Relaxed structures: P63/mmc Ti2AlC(0001) on Fm-3m NbN(100)

6 cells of Ti2AlC(0001) on 5 of NbN(100), with [11-20] along [011]; the film is strained by +2.0% and −1.8% in the plane and +0.0% along its normal. The learned potential PET-MAD placed the film on the substrate, for up to three pairs of terminations. DFT then relaxed up to 6 Å on each side of the interface, with the rest of the substrate held and the rest of the film rigid, and the same atoms of each slab alone.

The interface (12 Al, 12 C, 30 N, 30 Nb and 24 Ti atoms), relaxed in r2SCAN+rVV10:
108
Lattice="3.1143 0 0 0 15.5714 0 0 0 38.4" pbc="T T F"
N 0.008 0.002 6.777
N 0.008 3.116 6.777
N 0.008 6.23 6.777
N 0.008 9.345 6.777
N 0.008 12.459 6.777
Nb 1.563 1.558 7.052
Nb 1.563 4.672 7.052
Nb 1.563 7.786 7.052
Nb 1.563 10.9 7.052
Nb 1.563 14.015 7.052
Nb 0.001 0.001 8.974
Nb 0.001 3.116 8.974
Nb 0.001 6.23 8.974
Nb 0.001 9.344 8.974
Nb 0.001 12.458 8.974
N 1.558 1.559 9.162
N 1.558 4.673 9.162
N 1.558 7.788 9.162
N 1.558 10.902 9.162
N 1.558 14.016 9.162
N 0 0 11.328
Nb 1.557 1.557 11.328
N 0 3.114 11.328
Nb 1.557 4.671 11.328
N 0 6.229 11.328
Nb 1.557 7.786 11.328
N 0 9.343 11.328
Nb 1.557 10.9 11.328
N 0 12.457 11.328
Nb 1.557 14.014 11.328
Nb 0.284 2.881 13.432
Nb 0.286 5.955 13.42
Nb 0.279 9.034 13.409
Nb 0.3 12.182 13.398
Nb 0.29 15.3 13.401
N 1.827 1.316 13.597
N 1.829 10.62 13.579
N 1.836 13.758 13.591
N 1.822 4.44 13.72
N 1.821 7.516 13.691
N 0.218 12.231 15.629
N 0.223 2.944 15.688
N 0.237 6.01 15.73
N 0.223 9.122 15.68
N 0.225 15.384 15.664
Nb 1.771 1.388 15.817
Nb 1.764 10.7 15.781
Nb 1.782 13.791 15.77
Nb 1.787 7.54 15.904
Nb 1.784 4.499 15.959
Nb 0.253 9.099 17.835
Nb 0.244 12.323 17.769
Nb 0.241 15.196 17.803
Nb 0.241 2.832 17.864
N 1.801 1.221 18.031
N 1.799 10.728 18.01
Nb 0.245 5.954 18.07
N 1.796 13.643 18.717
N 1.799 4.348 18.784
N 1.796 7.705 18.899
Ti 1.802 0.965 20.139
Ti 1.801 11.102 20.125
Ti 0.242 13.82 20.251
Ti 0.244 3.681 20.378
Ti 1.798 6.032 20.423
Ti 0.236 8.396 20.372
C 0.242 1.775 21.405
C 0.242 12.053 21.355
C 1.799 14.726 21.431
C 1.797 9.441 21.456
C 1.8 4.341 21.662
C 0.24 6.87 21.653
Ti 0.24 10.346 22.544
Ti 1.798 12.921 22.532
Ti 0.242 15.569 22.527
Ti 1.8 2.544 22.607
Ti 1.797 7.773 22.726
Ti 0.242 5.154 22.751
Al 1.798 0.811 24.898
Al 0.241 3.406 24.898
Al 1.798 6.002 24.898
Al 0.241 8.597 24.898
Al 1.798 11.192 24.898
Al 0.241 13.787 24.898
Ti 1.802 2.552 27.147
Ti 0.245 5.147 27.147
Ti 1.802 7.742 27.147
Ti 0.245 10.338 27.147
Ti 1.802 12.933 27.147
Ti 0.245 15.528 27.147
C 0.246 1.69 28.293
C 1.803 4.285 28.293
C 0.246 6.88 28.293
C 1.803 9.476 28.293
C 0.246 12.071 28.293
C 1.803 14.666 28.293
Ti 1.802 0.832 29.452
Ti 0.245 3.427 29.452
Ti 1.802 6.022 29.452
Ti 0.245 8.617 29.452
Ti 1.802 11.212 29.452
Ti 0.245 13.808 29.452
Al 1.808 2.586 31.685
Al 0.25 5.181 31.685
Al 1.808 7.776 31.685
Al 0.25 10.371 31.685
Al 1.808 12.966 31.685
Al 0.25 15.562 31.685

The strained slab of P63/mmc Ti2AlC(0001) alone (12 Al, 12 C and 24 Ti atoms), relaxed in r2SCAN+rVV10:
48
Lattice="3.1143 0 0 0 15.5714 0 0 0 25.6" pbc="T T F"
Ti 1.563 0.787 7.13
Ti 0.006 3.382 7.13
Ti 1.563 5.978 7.13
Ti 0.006 8.573 7.13
Ti 1.563 11.168 7.13
Ti 0.006 13.763 7.13
C 0.006 1.645 8.249
C 1.563 4.24 8.249
C 0.006 6.836 8.249
C 1.563 9.431 8.249
C 0.006 12.026 8.249
C 1.563 14.621 8.249
Ti 1.563 2.506 9.42
Ti 0.006 5.102 9.42
Ti 1.563 7.697 9.42
Ti 0.006 10.292 9.42
Ti 1.563 12.887 9.42
Ti 0.006 15.482 9.42
Al 1.562 0.74 11.684
Al 0.005 3.335 11.684
Al 1.562 5.93 11.684
Al 0.005 8.526 11.684
Al 1.562 11.121 11.684
Al 0.005 13.716 11.684
Ti 1.566 2.481 13.932
Ti 0.009 5.076 13.932
Ti 1.566 7.671 13.932
Ti 0.009 10.267 13.932
Ti 1.566 12.862 13.932
Ti 0.009 15.457 13.932
C 0.01 1.619 15.078
C 1.567 4.214 15.078
C 0.01 6.809 15.078
C 1.567 9.405 15.078
C 0.01 12 15.078
C 1.567 14.595 15.078
Ti 1.566 0.76 16.237
Ti 0.009 3.356 16.237
Ti 1.566 5.951 16.237
Ti 0.009 8.546 16.237
Ti 1.566 11.141 16.237
Ti 0.009 13.736 16.237
Al 1.571 2.514 18.47
Al 0.014 5.11 18.47
Al 1.571 7.705 18.47
Al 0.014 10.3 18.47
Al 1.571 12.895 18.47
Al 0.014 15.491 18.47
